Relaxed point defects in BiYCs2S4 (P2/c)

Each is one defect in a periodic cell, named by the atoms that it adds and removes. Nearby atoms may have rearranged, and its site needn't be the most stable one. Unless it was free, the lattice is the bulk crystal's, which may come from another functional.

Cs in place of one S atom (Bi6Cs13S23Y6, charge -3), loosely relaxed in r2SCAN+rVV10:
48
Lattice="2.0436 8.2485 -6.8167 8.3626 -8.2485 0.0097 -6.319 -8.2485 -6.8264" pbc="T T T"
Cs -0.529 -4.738 -12.182
Bi 3.591 -7.217 -12.018
Cs -0.569 -0.939 -12.004
S 1.254 -6.77 -10.587
S -3.642 -0.93 -10.614
S -3.655 -4.914 -10.455
S 4.58 -5.357 -10.125
S 1.551 -3.036 -10.096
S 1.393 0.907 -9.729
Cs -1.833 -7.023 -8.99
Cs -1.811 -2.73 -8.75
Y 2.656 -13.247 -8.551
Y 2.207 -5.102 -8.621
Bi 2.703 -1.072 -8.566
Bi 1.515 -8.533 -8.512
Y 2.748 2.971 -8.528
Cs 6.802 -3.35 -8.393
Cs -1.643 0.942 -8.296
S -4.655 -7.222 -7.163
S 0.106 -4.432 -6.984
S 3.616 5.185 -7.021
S 3.666 -3.61 -6.875
S 3.878 1.092 -6.876
S 0.587 -13.292 -6.792
S 3.862 -11.577 -6.784
S 8.73 -1.107 -6.746
S 0.592 3.078 -6.705
S 0.585 -1.063 -6.578
S 0.483 -9.726 -6.192
Bi 0.289 -6.996 -6.115
Cs 3.537 -7.495 -5.653
Bi 1.606 1.055 -5.157
Y 1.636 -3.28 -5.071
Cs 5.758 -1.116 -5.09
Y 1.544 5.261 -5.125
Y 1.824 -11.525 -4.998
Cs 5.994 -5.035 -4.994
Cs -2.246 -1.523 -4.984
Cs -2.708 -5.399 -4.94
S 2.664 -1.174 -3.604
S 2.831 -5.02 -3.375
S 7.891 -3.213 -3.376
S 2.944 -9.626 -3.319
S 7.793 -7.172 -3.334
S -0.459 -3.394 -3.248
Bi 0.554 -1.086 -1.756
Cs 4.801 -7.168 -1.671
Cs 4.916 -2.833 -1.689

Cs in place of one S atom (Bi6Cs13S23Y6, charge +2, atomic moments summing to 0.6 μB), loosely relaxed in r2SCAN+rVV10:
48
Lattice="2.0436 8.2485 -6.8167 8.3626 -8.2485 0.0097 -6.319 -8.2485 -6.8264" pbc="T T T"
Bi 3.567 -7.169 -11.983
Cs -0.706 -1.044 -11.976
Cs -0.577 -5.182 -11.947
S -3.71 -5.091 -10.367
S -3.657 -1.077 -10.403
S 4.609 -5.125 -10.307
S 1.469 -2.951 -10.264
S 1.495 -7.147 -10.002
S 1.177 1.015 -9.659
Y 2.382 -4.842 -8.819
Bi 2.528 -9.525 -8.744
Cs -1.642 -7.212 -8.576
Cs -1.601 -3.055 -8.587
Y 2.625 -13.48 -8.501
Cs 6.772 -3.097 -8.531
Bi 2.687 -1.037 -8.466
Y 2.631 3.072 -8.496
Cs -1.707 1.015 -8.325
S 3.693 -11.346 -6.991
S -4.677 -7.196 -7.003
S 3.684 -3.32 -6.978
S 3.743 1.053 -6.958
S 3.664 5.093 -6.958
S 0.407 -9.429 -6.788
S 0.507 -5.045 -6.836
S 0.526 -13.343 -6.715
S 0.493 3.131 -6.671
S 0.509 -1.131 -6.641
S 8.799 -1.095 -6.64
Cs 3.445 -7.238 -6.226
Y 1.617 -11.296 -5.159
Y 1.617 5.133 -5.183
Bi 0.414 -7.212 -5.143
Cs -2.745 -5.149 -5.084
Y 1.613 -3.158 -5.09
Cs 5.729 -1.02 -5.11
Bi 1.571 1.03 -5.11
Cs 6.001 -9.532 -4.968
Cs 5.905 -4.958 -4.973
S 2.712 -9.341 -3.623
S 2.559 -5.228 -3.607
S 2.692 -1.114 -3.572
S 7.767 -7.171 -3.261
S -0.478 -3.239 -3.271
S 7.844 -3.14 -3.286
Cs 4.71 -7.229 -1.713
Cs 4.643 -3.189 -1.712
Bi 0.537 -1.1 -1.725

Cs in place of one S atom (Bi6Cs13S23Y6, charge -2, atomic moments summing to 0.6 μB), loosely relaxed in r2SCAN+rVV10:
48
Lattice="2.0436 8.2485 -6.8167 8.3626 -8.2485 0.0097 -6.319 -8.2485 -6.8264" pbc="T T T"
Cs -0.526 -4.796 -12.135
Bi 3.606 -7.226 -12.021
Cs -0.625 -0.954 -11.962
S 1.296 -6.893 -10.479
S -3.676 -0.925 -10.533
S -3.678 -4.934 -10.429
S 4.584 -5.339 -10.151
S 1.522 -3.015 -10.104
S 1.414 0.945 -9.753
Cs -1.82 -7.07 -8.996
Y 2.256 -5.027 -8.661
Cs -1.788 -2.755 -8.714
Bi 2.693 -1.021 -8.563
Y 2.641 -13.255 -8.53
Cs 6.806 -3.331 -8.45
Y 2.724 3.004 -8.517
Bi 1.722 -8.669 -8.418
Cs -1.601 0.969 -8.325
S -4.65 -7.212 -7.149
S 0.178 -4.524 -6.992
S 3.63 5.193 -6.993
S 3.673 -3.578 -6.88
S 3.848 1.095 -6.888
S 0.573 -13.329 -6.769
S 3.807 -11.536 -6.785
S 8.751 -1.107 -6.737
S 0.589 3.11 -6.684
S 0.56 -1.057 -6.596
S 0.325 -9.872 -6.33
Bi 0.345 -7.122 -6.172
Cs 3.644 -7.341 -5.541
Cs 5.732 -1.13 -5.159
Y 1.626 -3.241 -5.086
Bi 1.581 1.062 -5.139
Y 1.566 5.277 -5.097
Y 1.792 -11.513 -4.996
Cs -2.656 -5.383 -5.006
Cs 6.055 -4.953 -5.01
Cs -2.272 -1.476 -5.003
S 2.664 -1.158 -3.619
S 2.893 -9.584 -3.364
S 2.763 -5.025 -3.401
S 7.773 -7.158 -3.322
S -0.463 -3.351 -3.252
S 7.9 -3.122 -3.311
Cs 4.807 -2.961 -1.783
Bi 0.556 -1.09 -1.753
Cs 4.792 -7.173 -1.671

Cs in place of one Y atom (Bi6Cs13S24Y5, charge -2), relaxed in r2SCAN+rVV10:
48
Lattice="2.0436 8.2485 -6.8167 8.3626 -8.2485 0.0097 -6.319 -8.2485 -6.8264" pbc="T T T"
Cs -0.498 -5.021 -11.97
Cs -0.557 -1.018 -11.973
Bi 3.6 -7.149 -11.933
S -3.724 -5.101 -10.469
S -3.63 -1.125 -10.479
S 1.436 -7.117 -10.148
S 4.732 -5.457 -10.093
S 1.372 1.071 -10.015
S 1.316 -3.157 -9.751
Cs -1.644 -7 -8.679
Y 2.571 -13.422 -8.59
Bi 2.56 -9.343 -8.566
Cs 6.683 -3.135 -8.562
Y 2.544 -5.191 -8.472
Cs -1.624 -3.066 -8.534
Bi 2.565 -1.091 -8.484
Y 2.561 3.078 -8.522
Cs -1.61 0.853 -8.41
S 3.815 -11.418 -7.278
S -4.629 -7.173 -7.047
S 3.635 5.11 -6.968
S 0.454 -13.633 -6.932
S 0.293 -8.972 -6.936
S 3.647 -7.244 -6.903
S 3.651 -3.167 -6.88
S 3.701 1.15 -6.918
S 8.766 -1.137 -6.7
S 0.441 3.123 -6.729
S 0.457 -5.093 -6.61
S 0.385 -1.124 -6.549
Y 1.533 5.149 -5.162
Cs 1.524 -11.302 -5.123
Bi 1.495 -7.215 -5.098
Cs 5.696 -5.216 -5.089
Cs -2.716 -5.129 -5.122
Y 1.538 -3.1 -5.062
Cs 5.735 -1.014 -5.135
Bi 1.543 1.046 -5.135
Cs 5.644 -9.356 -5.046
S 2.704 -1.067 -3.566
S 2.606 -5.07 -3.492
S 2.711 -9.056 -3.302
S 7.745 -7.222 -3.294
S -0.571 -3.16 -3.266
S 7.783 -3.154 -3.349
Cs 4.7 -7.177 -1.673
Cs 4.754 -3.077 -1.676
Bi 0.5 -1.056 -1.712

Cs in place of one Y atom (Bi6Cs13S24Y5, charge -1, atomic moments summing to 0.7 μB), relaxed in r2SCAN+rVV10:
48
Lattice="2.0436 8.2485 -6.8167 8.3626 -8.2485 0.0097 -6.319 -8.2485 -6.8264" pbc="T T T"
Cs -0.517 -5.076 -11.989
Cs -0.585 -1.014 -11.965
Bi 3.616 -7.163 -11.948
S -3.742 -5.101 -10.45
S -3.649 -1.137 -10.441
S 1.447 -7.138 -10.13
S 4.736 -5.446 -10.113
S 1.39 1.071 -10.015
S 1.303 -3.176 -9.767
Cs -1.655 -7.014 -8.685
Y 2.545 -13.464 -8.599
Bi 2.512 -9.29 -8.6
Cs 6.694 -3.119 -8.576
Y 2.593 -5.224 -8.456
Cs -1.638 -3.091 -8.522
Bi 2.609 -1.016 -8.451
Y 2.552 3.096 -8.527
Cs -1.612 0.869 -8.413
S 3.805 -11.433 -7.237
S -4.638 -7.18 -7.044
S 3.635 5.104 -6.958
S 0.456 -13.635 -6.915
S 0.285 -8.954 -6.911
S 3.643 -7.243 -6.887
S 3.66 -3.147 -6.906
S 3.687 1.13 -6.931
S 0.483 -5.082 -6.654
S 8.772 -1.133 -6.698
S 0.442 3.121 -6.722
S 0.405 -1.116 -6.576
Y 1.521 5.153 -5.157
Cs 1.506 -11.299 -5.116
Bi 1.495 -7.192 -5.092
Cs -2.688 -5.171 -5.101
Cs 5.697 -5.194 -5.092
Y 1.558 -3.089 -5.071
Cs 5.741 -1.02 -5.137
Bi 1.527 1.042 -5.128
Cs 5.666 -9.348 -5.047
S 2.699 -1.068 -3.571
S 2.601 -5.074 -3.5
S 2.707 -9.021 -3.338
S 7.746 -7.229 -3.305
S -0.56 -3.158 -3.282
S 7.786 -3.145 -3.325
Cs 4.709 -7.182 -1.678
Cs 4.747 -3.073 -1.673
Bi 0.505 -1.076 -1.705

Cs in place of one Bi atom (Bi5Cs13S24Y6, charge -1, atomic moments summing to 0.7 μB), loosely relaxed in r2SCAN+rVV10:
48
Lattice="2.0436 8.2485 -6.8167 8.3626 -8.2485 0.0097 -6.319 -8.2485 -6.8264" pbc="T T T"
Cs -0.555 -5.164 -11.957
Cs 3.606 -7.219 -11.931
Cs -0.627 -1.067 -11.914
S -3.741 -5.157 -10.418
S 4.642 -4.831 -10.165
S -3.55 -1.386 -10.213
S 1.442 -3.127 -10.067
S 1.424 1.067 -10.065
S 1.312 -7.149 -9.792
Y 2.486 -13.351 -8.567
Bi 2.639 -9.35 -8.505
Cs -1.618 -7.222 -8.546
Y 2.583 -5.106 -8.464
Cs 6.742 -3.094 -8.544
Bi 2.54 -1.065 -8.518
Cs -1.656 1.025 -8.546
Y 2.561 3.093 -8.543
Cs -1.617 -3.288 -8.423
S -4.554 -7.17 -7.304
S 3.672 1.09 -6.977
S 3.654 5.102 -6.981
S 0.374 -13.047 -6.899
S 3.619 -11.443 -6.897
S 3.707 -7.162 -6.944
S 3.623 -3.093 -6.887
S 8.747 -1.319 -6.821
S 0.38 -1.11 -6.682
S 0.469 3.106 -6.72
S 0.417 -9.255 -6.605
S 0.478 -5.122 -6.628
Cs 5.761 -1.003 -5.169
Y 1.492 -11.324 -5.107
Cs 5.699 -9.325 -5.1
Bi 1.553 -7.197 -5.097
Cs -2.738 -5.247 -5.069
Cs 5.726 -5.115 -5.115
Y 1.529 -3.089 -5.104
Bi 1.519 1.05 -5.132
Y 1.565 5.123 -5.147
S 2.656 -9.293 -3.559
S 2.661 -1.047 -3.649
S 2.626 -5.076 -3.51
S 7.707 -7.172 -3.272
S -0.572 -3.207 -3.34
S 7.83 -3.077 -3.342
Cs 4.683 -2.908 -1.79
Cs 4.716 -7.178 -1.681
Bi 0.451 -1.097 -1.745

Y in place of one S atom (Bi6Cs12S23Y7, charge +1), relaxed in r2SCAN+rVV10:
48
Lattice="2.0436 8.2485 -6.8167 8.3626 -8.2485 0.0097 -6.319 -8.2485 -6.8264" pbc="T T T"
Bi 3.657 -7.148 -12.156
Cs -0.645 -5.032 -11.976
Cs -0.534 -1.004 -11.94
S -3.62 -0.998 -10.592
S 4.67 -5.196 -10.3
S -3.67 -5.018 -10.325
S 1.393 -6.895 -10.247
S 1.493 -3.098 -10.045
S 1.25 0.921 -9.66
Bi 2.543 -8.946 -9.128
Y 2.543 -13.335 -8.613
Cs -1.718 -2.876 -8.603
Cs -1.579 -7.13 -8.523
Y 2.522 -5.082 -8.524
Cs 6.77 -3.153 -8.448
Bi 2.557 -0.986 -8.432
Cs -1.74 0.988 -8.391
Y 2.547 3.032 -8.446
S -4.635 -7.108 -7.028
S 3.611 -11.275 -6.867
S 0.399 -4.659 -6.933
S 3.762 1.092 -6.929
S 3.612 5.085 -6.923
S 0.47 -13.335 -6.756
S 3.732 -3.316 -6.845
S 8.804 -1.065 -6.698
S 0.462 3.088 -6.674
S 0.442 -9.362 -6.586
S 0.527 -1.028 -6.593
Y 2.873 -8.821 -6.083
Bi 1.055 -6.493 -5.196
Cs 5.638 -5.49 -5.141
Cs -2.608 -5.192 -5.05
Y 1.681 -2.971 -5.069
Cs 5.795 -1.066 -5.085
Bi 1.605 1.129 -5.056
Y 1.457 5.126 -5.138
Y 1.46 -11.58 -4.982
Cs 6.123 -9.442 -4.934
S 2.794 -9.438 -3.579
S 2.578 -5.058 -3.509
S 7.654 -3.514 -3.531
S 2.76 -1.027 -3.519
S -0.453 -3.19 -3.255
S 7.828 -7.214 -3.204
Cs 4.699 -7.208 -1.71
Cs 4.758 -3.055 -1.728
Bi 0.584 -1.108 -1.697

Y in place of one S atom (Bi6Cs12S23Y7, charge +3), relaxed in r2SCAN+rVV10:
48
Lattice="2.0436 8.2485 -6.8167 8.3626 -8.2485 0.0097 -6.319 -8.2485 -6.8264" pbc="T T T"
Bi 3.697 -7.175 -11.922
Cs -0.59 -5.123 -11.928
Cs -0.529 -1.036 -11.943
S 4.7 -5.124 -10.353
S -3.579 -1.064 -10.391
S -3.714 -5.056 -10.325
S 1.536 -3.377 -10.245
S 1.427 1.193 -10.179
S 1.471 -7.214 -10.12
Bi 2.663 -1.474 -9.006
Cs -1.607 -7.321 -8.595
Y 2.575 -5.366 -8.637
Cs -1.573 -3.118 -8.575
Y 2.547 -13.373 -8.465
Bi 2.618 -9.323 -8.498
Cs 6.608 -3.102 -8.454
Cs -1.535 0.996 -8.517
Y 2.505 3.022 -8.53
S -4.665 -7.225 -7.06
S 3.695 -11.405 -6.987
S 3.746 -7.128 -6.978
S 3.891 1.275 -7.015
S 3.61 5.119 -6.963
S 0.53 -5.158 -6.784
S 0.496 -13.442 -6.702
S 0.46 -9.379 -6.688
S 8.868 -1.072 -6.715
S 0.412 -1.314 -6.577
S 0.393 3.233 -6.623
Y 2.848 -0.82 -6.107
Y 1.61 -11.432 -5.251
Bi 1.482 -7.206 -5.153
Cs -2.677 -5.217 -5.21
Cs 5.719 -9.279 -5.128
Cs 5.566 -4.985 -5.1
Cs 6.108 -1.064 -5.054
Y 1.599 5.274 -5.076
Y 1.129 -3.394 -4.87
Bi 1.248 1.516 -4.911
S 2.708 -9.432 -3.708
S 2.802 -1.449 -3.646
S 2.54 -5.167 -3.511
S 7.664 -7.036 -3.266
S 7.88 -3.135 -3.261
S -0.77 -3.204 -3.123
Cs 4.716 -7.26 -1.786
Cs 4.735 -3.236 -1.618
Bi 0.529 -1.141 -1.594

Y in place of one S atom (Bi6Cs12S23Y7, charge +5), loosely relaxed in r2SCAN+rVV10:
48
Lattice="2.0436 8.2485 -6.8167 8.3626 -8.2485 0.0097 -6.319 -8.2485 -6.8264" pbc="T T T"
Cs -0.576 -1.072 -12.022
Bi 3.684 -7.193 -11.937
Cs -0.551 -5.043 -11.88
S -3.576 -1.073 -10.406
S -3.731 -5.065 -10.321
S 4.669 -5.106 -10.336
S 1.454 -7.268 -10.167
S 1.595 -3.128 -10.161
S 1.473 0.948 -10.084
Bi 2.673 -1.061 -9.139
Y 2.509 -5.418 -8.756
Cs -1.622 -7.344 -8.626
Cs -1.593 -3.14 -8.59
Bi 2.633 -9.419 -8.535
Cs -1.575 0.966 -8.489
Y 2.546 -13.376 -8.433
Cs 6.598 -3.114 -8.428
Y 2.551 3.046 -8.437
S -4.686 -7.276 -7.096
S 3.72 -11.423 -6.963
S 3.742 -7.063 -7.017
S 3.948 1.294 -6.976
S 3.598 5.114 -6.964
S 0.586 -5.113 -6.807
S 0.504 -13.422 -6.668
S 0.487 -9.365 -6.717
S 8.855 -1.075 -6.707
S 0.452 -1.379 -6.634
S 0.383 3.208 -6.597
Y 2.789 -0.731 -6.055
Bi 1.63 -7.191 -5.358
Y 1.617 -11.408 -5.246
Cs -2.686 -5.341 -5.206
Cs 5.759 -9.3 -5.137
Cs 6.084 -1.087 -5.062
Y 1.594 5.274 -5.069
Cs 5.572 -5.018 -5.018
Bi 1.22 1.537 -4.864
Y 1.051 -3.398 -4.792
S 2.752 -9.351 -3.739
S 2.799 -1.517 -3.667
S 2.485 -5.192 -3.517
S 7.661 -7.029 -3.253
S 7.878 -3.14 -3.247
S -0.855 -3.345 -3.079
Cs 4.752 -7.221 -1.762
Cs 4.737 -3.24 -1.605
Bi 0.501 -1.144 -1.578

Y in place of one S atom (Bi6Cs12S23Y7, charge -1), loosely relaxed in r2SCAN+rVV10:
48
Lattice="2.0436 8.2485 -6.8167 8.3626 -8.2485 0.0097 -6.319 -8.2485 -6.8264" pbc="T T T"
Bi 3.443 -7.21 -12.454
Cs -0.641 -5.037 -11.947
Cs -0.619 -0.901 -11.877
S -3.551 -1.164 -10.524
S 4.582 -5.079 -10.165
S -3.648 -5.041 -10.249
S 1.3 -6.988 -10.046
S 1.308 -3.019 -10.042
S 1.45 1.096 -9.936
Y 3.768 -7.382 -9.389
Y 2.524 -13.415 -8.65
Bi 2.586 -0.888 -8.553
Y 2.653 3.041 -8.52
Cs -1.572 -7.144 -8.326
Cs 6.634 -3.228 -8.28
Cs -1.803 -2.835 -8.347
Cs -1.333 1.048 -8.257
Y 2.145 -4.791 -8.239
Bi 2.175 -9.581 -7.94
S -4.723 -7.118 -7.025
S 3.753 1.08 -6.914
S 3.634 5.163 -6.901
S 0.386 -13.386 -6.799
S 3.47 -11.553 -6.759
S 3.551 -3.104 -6.77
S 8.705 -1.102 -6.708
S 0.167 -4.787 -6.599
S 0.545 3.13 -6.617
S 0.181 -9.533 -6.394
Bi 3.318 -7.216 -6.438
S 0.422 -1.009 -6.449
Bi 1.553 1.029 -5.065
Y 1.553 5.091 -5.072
Cs 5.681 -5.111 -5.025
Y 1.511 -3.129 -4.951
Cs 5.714 -1.009 -5.003
Y 1.428 -11.345 -4.862
Cs 5.711 -9.531 -4.898
Cs -2.67 -5.243 -4.896
S 2.689 -1.031 -3.455
S 2.651 -9.553 -3.374
S 2.619 -4.954 -3.385
S 7.805 -3.294 -3.404
S 7.737 -7.211 -3.254
S -0.602 -3.172 -3.134
Cs 4.569 -7.236 -1.893
Bi 0.553 -1.167 -1.764
Cs 4.695 -3.058 -1.744

Y in place of one S atom (Bi6Cs12S23Y7, charge -3), relaxed in r2SCAN+rVV10:
48
Lattice="2.0436 8.2485 -6.8167 8.3626 -8.2485 0.0097 -6.319 -8.2485 -6.8264" pbc="T T T"
Cs -0.492 -4.59 -12.323
Cs -0.529 -0.784 -11.995
Bi 3.66 -7.458 -11.75
S -3.41 -1.228 -10.558
S -3.653 -5.07 -10.384
S 0.806 -6.256 -10.121
S 4.685 -5.302 -9.977
S 1.588 -2.971 -9.907
S 1.342 0.986 -9.671
Bi 2.182 -8.36 -9.309
Cs -1.674 -3.101 -8.731
Y 2.517 -13.358 -8.605
Cs -1.723 -7.255 -8.563
Bi 2.668 -0.948 -8.506
Y 2.678 3.081 -8.504
Y 2.355 -5.047 -8.353
Cs 6.785 -3.142 -8.354
Cs -1.648 0.819 -8.348
S -4.627 -7.109 -7.161
S 3.543 5.242 -6.981
S 3.648 -11.45 -6.85
S 3.766 -3.284 -6.753
S 3.849 1.223 -6.834
S 0.54 -13.48 -6.737
S 0.301 -4.387 -6.712
S 0.511 3.087 -6.725
S 0.69 -1.067 -6.641
S 8.799 -1.062 -6.616
Y 2.631 -8.965 -6.362
S 0.307 -9.896 -6.214
Bi 0.643 -6.822 -5.887
Cs 5.564 -5.538 -5.173
Cs -2.191 -1.335 -5.139
Bi 1.636 1.127 -5.129
Y 1.503 5.119 -5.103
Cs -2.662 -5.253 -4.974
Cs 5.818 -0.912 -5.034
Y 1.588 -11.807 -4.887
Y 1.766 -3.132 -4.896
S 3.037 -9.574 -3.763
S 7.684 -3.491 -3.591
S 2.712 -1.007 -3.516
S 7.757 -7.207 -3.325
S 2.824 -4.915 -3.208
S -0.49 -3.222 -3.233
Cs 4.992 -2.867 -1.835
Cs 4.715 -7.267 -1.729
Bi 0.554 -0.97 -1.69

Y in place of one S atom (Bi6Cs12S23Y7, charge +2, atomic moments summing to 0.8 μB), loosely relaxed in r2SCAN+rVV10:
48
Lattice="2.0436 8.2485 -6.8167 8.3626 -8.2485 0.0097 -6.319 -8.2485 -6.8264" pbc="T T T"
Bi 3.634 -7.166 -12.15
Cs -0.65 -5.069 -11.992
Cs -0.551 -1.012 -11.929
S -3.647 -1.017 -10.555
S 4.624 -5.2 -10.269
S -3.67 -5.04 -10.342
S 1.37 -6.942 -10.217
S 1.446 -3.119 -10.032
S 1.33 1.005 -9.78
Bi 2.479 -9.027 -9.154
Y 2.572 -13.362 -8.592
Cs -1.712 -2.941 -8.568
Cs -1.6 -7.153 -8.507
Y 2.499 -5.055 -8.531
Cs 6.758 -3.129 -8.477
Bi 2.565 -0.975 -8.448
Cs -1.711 1.01 -8.427
Y 2.553 3.079 -8.438
S -4.646 -7.122 -7.009
S 3.739 1.087 -6.961
S 3.68 -3.256 -6.886
S 3.638 5.114 -6.937
S 0.467 -13.355 -6.763
S 3.626 -11.363 -6.825
S 0.38 -4.788 -6.802
S 8.804 -1.067 -6.7
S 0.461 3.112 -6.683
S 0.47 -9.384 -6.588
S 0.509 -1.018 -6.646
Y 2.933 -8.943 -6.124
Y 1.503 5.127 -5.163
Bi 1.223 -6.577 -5.119
Cs 5.687 -5.346 -5.132
Y 1.649 -2.942 -5.08
Cs 5.76 -1.057 -5.13
Bi 1.602 1.135 -5.062
Y 1.412 -11.605 -4.973
Cs -2.652 -5.194 -5.011
Cs 6.135 -9.392 -4.925
S 2.758 -9.419 -3.599
S 2.599 -5.019 -3.506
S 7.74 -3.364 -3.451
S 2.743 -1.014 -3.534
S -0.46 -3.173 -3.264
S 7.821 -7.17 -3.215
Cs 4.701 -7.212 -1.726
Cs 4.755 -3.042 -1.724
Bi 0.578 -1.091 -1.703

Y in place of one S atom (Bi6Cs12S23Y7, charge +4, atomic moments summing to 0.4 μB), relaxed in r2SCAN+rVV10:
48
Lattice="2.0436 8.2485 -6.8167 8.3626 -8.2485 0.0097 -6.319 -8.2485 -6.8264" pbc="T T T"
Cs -0.576 -1.065 -12.014
Bi 3.679 -7.183 -11.924
Cs -0.568 -5.081 -11.902
S -3.579 -1.074 -10.402
S -3.72 -5.068 -10.325
S 4.677 -5.105 -10.339
S 1.565 -3.182 -10.194
S 1.471 -7.211 -10.119
S 1.455 0.998 -10.115
Bi 2.646 -1.135 -9.117
Y 2.543 -5.351 -8.679
Cs -1.618 -7.324 -8.608
Cs -1.583 -3.125 -8.575
Y 2.55 -13.387 -8.457
Bi 2.629 -9.386 -8.527
Cs -1.574 0.98 -8.492
Y 2.528 3.032 -8.472
Cs 6.599 -3.092 -8.432
S -4.685 -7.26 -7.077
S 3.709 -11.421 -6.974
S 3.734 -7.09 -6.992
S 3.901 1.259 -6.992
S 3.596 5.107 -6.974
S 0.535 -5.14 -6.789
S 0.501 -13.429 -6.685
S 0.473 -9.376 -6.716
S 8.853 -1.075 -6.692
S 0.466 -1.329 -6.619
S 0.392 3.208 -6.616
Y 2.882 -0.856 -6.075
Bi 1.585 -7.2 -5.304
Y 1.611 -11.419 -5.249
Cs -2.687 -5.307 -5.19
Cs 5.758 -9.298 -5.138
Cs 5.568 -4.992 -5.06
Y 1.594 5.257 -5.074
Cs 6.106 -1.06 -5.018
Bi 1.253 1.49 -4.901
Y 1.117 -3.393 -4.834
S 2.734 -9.37 -3.747
S 2.764 -1.445 -3.611
S 2.504 -5.198 -3.514
S 7.667 -7.046 -3.262
S 7.881 -3.14 -3.247
S -0.809 -3.299 -3.121
Cs 4.736 -7.241 -1.767
Cs 4.729 -3.241 -1.625
Bi 0.499 -1.136 -1.591

Y in place of one S atom (Bi6Cs12S23Y7, charge -2, atomic moments summing to 0.6 μB), relaxed in r2SCAN+rVV10:
48
Lattice="2.0436 8.2485 -6.8167 8.3626 -8.2485 0.0097 -6.319 -8.2485 -6.8264" pbc="T T T"
Cs -0.529 -4.646 -12.25
Cs -0.584 -0.854 -11.973
Bi 3.691 -7.444 -11.789
S -3.44 -1.237 -10.511
S -3.662 -5.092 -10.366
S 0.767 -6.271 -10.012
S 4.673 -5.263 -10.018
S 1.594 -2.952 -9.938
S 1.414 0.999 -9.734
Bi 2.215 -8.332 -9.318
Cs -1.649 -3.134 -8.692
Y 2.503 -13.368 -8.6
Cs -1.749 -7.309 -8.476
Bi 2.705 -0.949 -8.484
Y 2.688 3.106 -8.508
Y 2.393 -4.977 -8.383
Cs 6.805 -3.118 -8.378
Cs -1.607 0.852 -8.408
S -4.652 -7.112 -7.123
S 3.576 5.233 -6.987
S 3.649 -11.446 -6.875
S 3.849 1.215 -6.854
S 3.781 -3.237 -6.776
S 0.523 -13.476 -6.705
S 0.34 -4.499 -6.692
S 0.689 -1.059 -6.687
S 0.519 3.091 -6.737
S 8.799 -1.061 -6.601
Y 2.694 -9 -6.363
S 0.302 -9.829 -6.284
Bi 0.537 -6.939 -5.711
Cs 5.622 -5.494 -5.207
Cs -2.171 -1.296 -5.155
Bi 1.646 1.14 -5.126
Y 1.508 5.114 -5.098
Cs -2.696 -5.223 -4.975
Cs 5.819 -0.899 -5.005
Y 1.57 -11.767 -4.915
Y 1.753 -3.089 -4.933
S 3.03 -9.532 -3.773
S 7.693 -3.472 -3.569
S 2.709 -1.002 -3.51
S 7.764 -7.203 -3.321
S 2.76 -4.979 -3.346
S -0.481 -3.196 -3.247
Cs 4.918 -2.969 -1.82
Cs 4.72 -7.248 -1.736
Bi 0.546 -0.981 -1.689

Y in place of one S atom (Bi6Cs12S23Y7, charge -4, atomic moments summing to 0.4 μB), relaxed in r2SCAN+rVV10:
48
Lattice="2.0436 8.2485 -6.8167 8.3626 -8.2485 0.0097 -6.319 -8.2485 -6.8264" pbc="T T T"
Cs -0.511 -4.577 -12.338
Cs -0.432 -0.843 -12.07
Bi 3.374 -7.619 -11.504
S -3.321 -1.199 -10.607
S -3.673 -4.996 -10.405
S 0.932 -6.199 -10.216
S 4.622 -5.357 -9.9
S 1.62 -2.958 -9.91
S 1.377 1.009 -9.684
Bi 1.646 -8.652 -9.214
Cs -1.802 -7.058 -8.734
Cs -1.624 -3.047 -8.709
Y 2.54 -13.326 -8.536
Bi 2.697 -0.947 -8.534
Y 2.674 3.1 -8.513
Cs 6.78 -3.221 -8.378
Cs -1.647 0.829 -8.353
Y 2.343 -5.093 -8.317
S -4.657 -7.13 -7.114
S 3.556 5.27 -7.007
S 0.507 -13.412 -6.79
S 3.778 -11.534 -6.752
S 3.723 -3.25 -6.77
S 3.858 1.27 -6.835
S 0.274 -4.459 -6.669
S 8.75 -1.078 -6.661
S 0.703 -1.035 -6.65
S 0.52 3.124 -6.695
S 0.497 -9.892 -6.3
Y 2.916 -8.956 -6.328
Bi 0.606 -7.07 -6.043
Cs 5.623 -5.387 -5.157
Cs 5.734 -0.956 -5.159
Cs -2.132 -1.328 -5.083
Bi 1.639 1.155 -5.132
Y 1.525 5.185 -5.106
Y 1.622 -11.839 -4.897
Cs -2.62 -5.358 -4.937
Y 1.718 -3.121 -4.917
S 3.055 -9.622 -3.697
S 7.766 -3.379 -3.494
S 2.694 -0.994 -3.526
S 7.782 -7.133 -3.316
S 2.795 -4.92 -3.266
S -0.498 -3.24 -3.22
Cs 4.722 -7.228 -1.765
Cs 4.937 -2.831 -1.806
Bi 0.553 -0.904 -1.644
